Relaxed structures: Ti2AlC on InGaAs2(001)

The contact is strained to fit the semiconductor's face, in one or more orientations, and the learned potential PET-MAD chose the terminations. DFT then relaxed each cell, with the semiconductor's middle held.

A periodic cell with two interfaces (Al24As47C36Ga24In21Ti75), relaxed in r2SCAN:
227
Lattice="4.1541 8.3083 0 -8.3083 8.3083 0 -1.4826 5.6069 40.5314" pbc="T T T"
As -2.077 4.154 0
As 2.077 4.154 0
As -6.231 8.308 0
As -2.077 8.308 0
As 2.077 8.308 0
As -2.077 12.462 0
In -2.077 6.231 1.597
In 2.077 6.231 1.597
In -6.231 10.385 1.597
In -2.077 10.385 1.597
In 2.077 10.385 1.597
In -2.077 14.539 1.597
As 0 2.077 3.195
As -4.154 6.231 3.195
As 0 6.231 3.195
As -4.154 10.385 3.195
As 0 10.385 3.195
As -4.154 14.54 3.195
Ga 0 4.154 4.557
Ga -4.154 8.308 4.557
Ga 0 8.308 4.557
Ga -4.154 12.462 4.557
Ga 0 12.462 4.557
Ga -4.154 16.617 4.557
As -2.065 4.147 5.929
As -2.066 8.235 5.939
As -6.238 8.364 5.877
As -6.234 12.487 5.949
As -2.084 12.459 5.909
As 2.063 8.247 5.958
In -2.119 14.6 7.411
In -2.086 10.349 7.462
In -6.214 10.396 7.526
In 2.047 10.359 7.5
In -1.968 6.163 7.609
In 1.999 6.195 7.647
As -4.2 6.249 8.963
As -4.129 10.329 9.15
As -0.042 10.373 9.129
As -4.114 14.582 9.083
As -0.011 2.096 9.159
As 0.001 6.065 9.379
Ga -0.335 12.524 10.29
Ga -0.047 8.251 10.446
Ga -3.985 12.471 10.358
Ga -4.039 8.183 10.48
Ga -4.128 16.564 10.58
Ti -6.897 10.741 11.363
Ti 2.831 10.741 11.384
Ga -0.049 4.843 11.765
As -6.112 8.267 11.841
As -2.017 8.099 11.903
As 2.016 8.277 11.893
As -2.152 12.72 11.924
As -2.87 4.499 12.008
As -5.668 13.001 11.985
Ti -4.127 17.818 13.845
Ti -3.298 6.633 13.862
Ti -0.292 6.708 13.894
Ti -5.232 9.5 13.939
Ti -3.807 12.239 13.899
Ti -0.595 12.239 13.938
Ti -5.53 14.948 13.882
Ti -2.341 14.949 13.869
Ti -1.606 3.868 14.014
Ti -2.027 9.508 13.964
Ti 1.172 9.514 13.983
Ti -6.919 12.174 13.983
C -1.766 5.775 15.024
C -6.652 8.519 15.015
C -3.53 8.54 14.96
C -0.405 8.564 14.988
C -2.145 11.339 15.042
C -6.999 14.078 15.019
C -3.881 14.052 14.964
C -0.735 14.068 14.957
C -5.599 16.846 15.041
C -8.365 11.26 15.131
C -5.284 11.297 15.061
C 1.003 11.311 15.105
Ti -5.006 7.591 16.104
Ti -1.915 7.619 16.139
Ti 1.193 7.61 16.149
Ti -3.649 10.389 16.145
Ti -2.255 13.154 16.138
Ti -3.998 15.892 16.101
Ti -0.177 4.873 16.199
Ti -6.764 10.337 16.203
Ti -0.533 10.395 16.169
Ti 2.6 10.35 16.233
Ti -5.381 13.147 16.162
Ti 0.873 13.169 16.171
Al -1.757 3.908 18.422
Al -3.474 6.683 18.395
Al -0.371 6.689 18.405
Al -5.175 9.394 18.403
Al -2.094 9.42 18.401
Al 1.012 9.401 18.417
Al -6.924 12.18 18.415
Al -3.811 12.198 18.398
Al -0.713 12.219 18.404
Al -5.552 14.972 18.395
Al -2.43 14.98 18.385
Al -4.132 17.673 18.416
Ti -0.192 4.832 20.656
Ti -5.038 7.601 20.665
Ti -1.923 7.605 20.663
Ti 1.191 7.601 20.663
Ti -6.766 10.363 20.657
Ti -3.653 10.366 20.661
Ti -0.54 10.369 20.658
Ti 2.58 10.367 20.652
Ti -5.383 13.138 20.657
Ti -2.271 13.141 20.657
Ti 0.844 13.144 20.659
Ti -3.999 15.903 20.665
C -1.805 5.757 21.78
C -3.536 8.526 21.788
C -0.422 8.527 21.789
C -8.382 11.294 21.775
C -5.266 11.293 21.78
C -2.152 11.296 21.779
C 0.965 11.296 21.774
C -6.998 14.063 21.779
C -3.883 14.063 21.782
C -0.769 14.065 21.781
C -5.614 16.834 21.781
C -2.497 16.833 21.787
Ti -3.419 6.679 22.905
Ti -0.303 6.679 22.906
Ti -5.151 9.452 22.91
Ti -2.034 9.456 22.909
Ti 1.082 9.454 22.903
Ti -6.88 12.219 22.899
Ti -3.764 12.222 22.901
Ti -0.648 12.221 22.898
Ti 2.465 12.219 22.899
Ti -5.496 14.989 22.904
Ti -2.38 14.988 22.904
Ti -4.113 17.76 22.903
Al -1.883 7.612 25.15
Al -6.732 10.419 25.147
Al -3.602 10.434 25.15
Al -4.981 7.606 25.153
Al -0.47 10.432 25.161
Al -8.451 13.143 25.158
Al -5.326 13.166 25.162
Al -2.199 13.155 25.165
Al 0.901 13.157 25.166
Al -7.051 15.93 25.16
Al -3.946 15.93 25.156
Al -5.678 18.714 25.155
Ti -0.312 6.65 27.375
Ti -3.441 6.656 27.394
Ti -5.156 9.464 27.357
Ti -2.03 9.475 27.371
Ti 1.091 9.473 27.411
Ti -6.889 12.226 27.408
Ti -3.756 12.248 27.423
Ti -0.651 12.23 27.443
Ti 2.451 12.2 27.435
Ti -5.481 14.973 27.409
Ti -2.386 14.977 27.412
Ti -4.117 17.762 27.385
C -1.824 5.729 28.542
C -3.547 8.542 28.476
C -0.423 8.524 28.461
C -5.262 11.31 28.522
C -5.607 16.842 28.504
C -2.498 16.834 28.482
C -4.246 19.603 28.532
C -2.144 11.302 28.56
C 0.96 11.264 28.614
C -7.003 14.06 28.557
C -3.9 14.074 28.574
C -0.783 14.076 28.571
Ti -1.933 7.595 29.497
Ti -6.766 10.355 29.608
Ti -3.672 10.354 29.593
Ti -7.115 15.9 29.563
Ti -0.9 15.967 29.623
Ti -0.57 10.325 29.661
Ti -8.516 13.132 29.68
Ti -5.435 13.127 29.685
Ti 0.834 13.094 29.706
Ti -2.286 13.193 29.702
Ti -4 15.948 29.659
Ti -5.65 18.644 29.712
As -7.23 11.828 31.633
As -0.974 11.988 31.724
As 2.298 12.19 31.706
As -2.323 15.297 31.672
As -5.68 16.072 31.734
In -0.412 7.695 31.844
In -3.429 6.919 31.858
Ga -4.867 9.422 31.929
In -3.947 12.023 31.863
Ti -3.472 17.528 32.183
Ga -5.696 13.842 32.972
Ga -1.392 9.833 33.09
Ga -5.773 18.334 33.188
Ga -1.317 5.661 33.365
Ga -1.582 13.72 33.412
As -3.563 9.734 34.323
As 0.582 9.804 34.604
As -7.563 13.89 34.65
As -3.68 13.867 34.645
As 0.605 13.955 34.602
As -3.501 18.08 34.589
In -3.56 7.684 36.209
In -7.714 11.838 36.209
In -3.56 11.838 36.209
In 0.595 11.838 36.209
In -7.714 15.992 36.209
In -3.56 15.992 36.209
As -1.483 7.684 37.806
As -5.637 11.838 37.806
As -1.483 11.838 37.806
As -5.637 15.992 37.806
As -1.483 15.992 37.806
As -5.637 20.146 37.806
Ga -1.483 5.607 39.169
Ga -5.637 9.761 39.169
Ga -1.483 9.761 39.169
Ga -5.637 13.915 39.169
Ga -1.483 13.915 39.169
Ga -5.637 18.069 39.169

A periodic cell with two interfaces (Al26As54C39Ga25In24Ti81), relaxed in r2SCAN:
249
Lattice="-8.3083 0 0 -4.1541 -12.4624 0 0.3445 5.546 43.6778" pbc="T T T"
As -10.385 -8.308 0
As -6.231 -8.308 0
As -6.231 -4.154 0
As -2.077 -4.154 0
As -6.231 0 0
As -2.077 0 0
In -10.385 -10.385 1.597
In -6.231 -10.385 1.597
In -10.385 -6.231 1.597
In -6.231 -6.231 1.597
In -6.231 -2.077 1.597
In -2.077 -2.077 1.597
As -8.308 -10.385 3.195
As -4.154 -10.385 3.195
As -8.308 -6.231 3.195
As -4.154 -6.231 3.195
As -8.308 -2.077 3.195
As -4.154 -2.077 3.195
Ga -8.308 -8.308 4.557
Ga -4.154 -8.308 4.557
Ga -8.308 -4.154 4.557
Ga -4.154 -4.154 4.557
Ga -8.308 0 4.557
Ga -4.154 0 4.557
As -6.241 -4.192 5.898
As -2.067 -4.247 5.929
As -6.217 0.018 5.861
As -2.096 0.103 5.905
As -6.231 -8.267 5.99
As -10.381 -8.247 5.979
In -2.193 -2.061 7.322
In -6.334 -2.066 7.398
In -10.344 -10.4 7.471
In -6.171 -10.336 7.634
In -6.211 -6.174 7.639
In -10.35 -6.229 7.738
As -4.245 -2.445 8.872
As -8.457 -1.933 8.894
As -4.023 -10.595 9.123
As -8.344 -10.351 9.217
As -4.161 -6.295 9.313
As -8.213 -6.109 9.344
Ga -4.264 -0.182 9.876
Ga -3.789 -8.485 10.313
Ga -8.484 -3.855 10.32
Ga -8.545 -0.16 10.568
Ti -4.371 -2.331 11.403
Ga -7.608 -6.686 11.726
Ga -4.377 -5.411 11.656
As -2.509 -0.15 11.747
Ga -8.485 -10.138 11.759
As -6.501 -3.848 11.763
As -2.141 -3.509 11.848
As -6.428 -0.554 11.83
As -10.187 -7.897 11.893
As -5.38 -9.065 12.023
Ti -3.692 -7.284 13.847
Ti -8.736 -3.458 13.83
Ti -8.415 -0.55 13.815
Ti -3.998 -10.116 13.926
Ti -6.587 -8.214 13.947
Ti -9.165 -6.339 13.883
Ti -6.231 -5.356 13.854
Ti -3.358 -4.36 13.921
Ti -5.867 -2.432 13.86
Ti -2.957 -1.558 13.872
Ti -5.505 0.427 13.923
Ti -2.683 1.394 13.872
Ti -9.424 -9.202 13.988
C -5.484 -6.933 15.035
C -2.623 -5.982 15.011
C -8.029 -5.019 14.987
C -5.154 -4.054 15.025
C -7.685 -2.128 14.967
C -4.781 -1.173 15.047
C -1.91 -0.218 15.02
C -7.343 0.722 14.996
C -5.78 -9.799 15.096
C -11.241 -8.852 15.073
C -8.383 -7.881 15.082
C -2.243 -3.111 15.076
C -4.457 1.692 15.116
Ti -7.577 -9.466 16.248
Ti -4.716 -8.499 16.221
Ti -10.174 -7.546 16.218
Ti -7.28 -6.577 16.198
Ti -4.404 -5.64 16.193
Ti -9.817 -4.694 16.177
Ti -6.94 -3.718 16.154
Ti -4.061 -2.768 16.204
Ti -9.457 -1.808 16.163
Ti -6.61 -0.856 16.184
Ti -3.696 0.098 16.202
Ti -0.84 1.052 16.185
Ti -6.306 2.01 16.225
Al -12.178 -10.058 18.482
Al -9.323 -9.097 18.493
Al -6.431 -8.116 18.49
Al -3.565 -7.17 18.487
Al -8.989 -6.222 18.479
Al -6.113 -5.244 18.469
Al -3.225 -4.315 18.477
Al -8.656 -3.352 18.459
Al -5.795 -2.391 18.468
Al -2.882 -1.442 18.474
Al -8.319 -0.477 18.47
Al -5.451 0.473 18.479
Al -2.566 1.444 18.484
Ti -7.58 -9.474 20.756
Ti -4.705 -8.517 20.758
Ti -10.137 -7.555 20.758
Ti -7.261 -6.596 20.761
Ti -4.385 -5.638 20.759
Ti -9.814 -4.68 20.762
Ti -6.937 -3.722 20.762
Ti -4.061 -2.766 20.76
Ti -9.489 -1.81 20.76
Ti -6.615 -0.852 20.759
Ti -3.737 0.106 20.76
Ti -0.865 1.065 20.758
Ti -6.299 2.025 20.759
C -11.211 -8.847 21.913
C -8.336 -7.886 21.917
C -5.462 -6.927 21.914
C -10.893 -5.966 21.914
C -8.016 -5.009 21.919
C -5.138 -4.052 21.919
C -2.261 -3.096 21.92
C -7.692 -2.139 21.92
C -4.816 -1.182 21.917
C -1.941 -0.225 21.916
C -7.374 0.735 21.914
C -4.499 1.695 21.914
C -1.626 2.655 21.914
Ti -9.412 -9.177 23.072
Ti -6.534 -8.217 23.071
Ti -3.663 -7.257 23.065
Ti -9.096 -6.296 23.073
Ti -6.218 -5.339 23.074
Ti -3.342 -4.384 23.076
Ti -8.77 -3.424 23.08
Ti -5.892 -2.468 23.08
Ti -3.018 -1.512 23.076
Ti -8.45 -0.554 23.072
Ti -5.575 0.403 23.07
Ti -2.699 1.363 23.069
Ti -8.132 2.323 23.066
Al -4.779 -8.596 25.331
Al -10.261 -7.602 25.33
Al -7.38 -6.65 25.348
Al -0.953 0.963 25.336
Al -6.402 1.921 25.324
Al -3.51 2.899 25.317
Al -4.51 -5.708 25.369
Al -9.952 -4.73 25.375
Al -7.053 -3.792 25.387
Al -4.176 -2.852 25.395
Al -9.616 -1.883 25.383
Al -6.737 -0.949 25.374
Al -3.86 -0.003 25.355
Ti -5.266 3.29 27.52
Ti -6.508 -8.19 27.551
Ti -3.648 -7.239 27.617
Ti -9.095 -6.256 27.623
Ti -5.585 0.368 27.637
Ti -2.678 1.331 27.563
Ti -8.117 2.296 27.578
Ti -6.213 -5.32 27.681
Ti -3.339 -4.375 27.721
Ti -8.772 -3.414 27.694
Ti -5.879 -2.465 27.717
Ti -3.023 -1.515 27.702
Ti -8.443 -0.578 27.676
C -1.59 2.638 28.647
C -8.35 -7.864 28.661
C -4.499 1.704 28.682
C -7.079 3.613 28.692
C -5.445 -6.925 28.764
C -8.009 -5.02 28.849
C -2.241 -3.099 28.837
C -1.938 -0.208 28.822
C -7.362 0.733 28.813
C -10.883 -5.98 28.856
C -5.135 -4.051 28.909
C -7.683 -2.132 28.858
C -4.815 -1.154 28.898
Ti -3.418 3.023 29.725
Ti -4.756 -8.548 29.88
Ti -10.101 -7.641 29.863
Ti -0.854 1.086 29.92
Ti -6.271 2.082 29.862
Ti -7.295 -6.656 29.951
Ti -4.381 -5.687 29.976
Ti -9.754 -4.721 30.033
Ti -6.97 -3.701 29.996
Ti -4.049 -2.74 30.045
Ti -9.495 -1.802 30.035
Ti -6.617 -0.808 30.049
Ti -3.751 0.23 29.967
As -2.106 2.238 31.766
As -9.071 -6.707 31.947
As -5.452 0.925 31.944
As -5.547 -6.887 31.96
As -2.368 -3.218 31.976
As -5.802 -2.608 32.012
In -7.302 3.449 32.202
Ti -4.376 3.259 32.261
In -2.31 -0.495 32.446
Ti -8.283 -2.487 32.57
In -5.773 -4.797 33.475
In -10.017 -5.081 33.701
In -5.921 -0.688 33.928
In -1.872 3.786 34.007
As -8.346 -0.795 34.851
As -7.775 3.452 34.913
As -3.552 -0.666 34.958
As -4.284 3.501 34.969
As -7.852 -4.752 35.103
As -3.796 -4.851 35.188
Ga -7.998 1.331 36.282
Ga -3.821 1.424 36.333
Ga -3.805 -6.972 36.43
Ga -8.005 -6.949 36.375
Ga -7.914 -2.671 36.433
Ga -3.689 -2.688 36.412
As -5.913 -6.94 37.746
As -5.809 -2.736 37.749
As -5.917 1.365 37.71
As -1.739 1.407 37.719
As -10.044 -6.91 37.782
As -9.972 -2.764 37.802
In -10.041 -4.839 39.355
In -5.887 -4.839 39.355
In -5.887 -0.685 39.355
In -1.733 -0.685 39.355
In -5.887 3.469 39.355
In -1.733 3.469 39.355
As -7.964 -4.839 40.952
As -3.81 -4.839 40.952
As -7.964 -0.685 40.952
As -3.81 -0.685 40.952
As -7.964 3.469 40.952
As -3.81 3.469 40.952
Ga -7.964 -6.916 42.315
Ga -3.81 -6.916 42.315
Ga -7.964 -2.762 42.315
Ga -3.81 -2.762 42.315
Ga -7.964 1.392 42.315
Ga -3.81 1.392 42.315
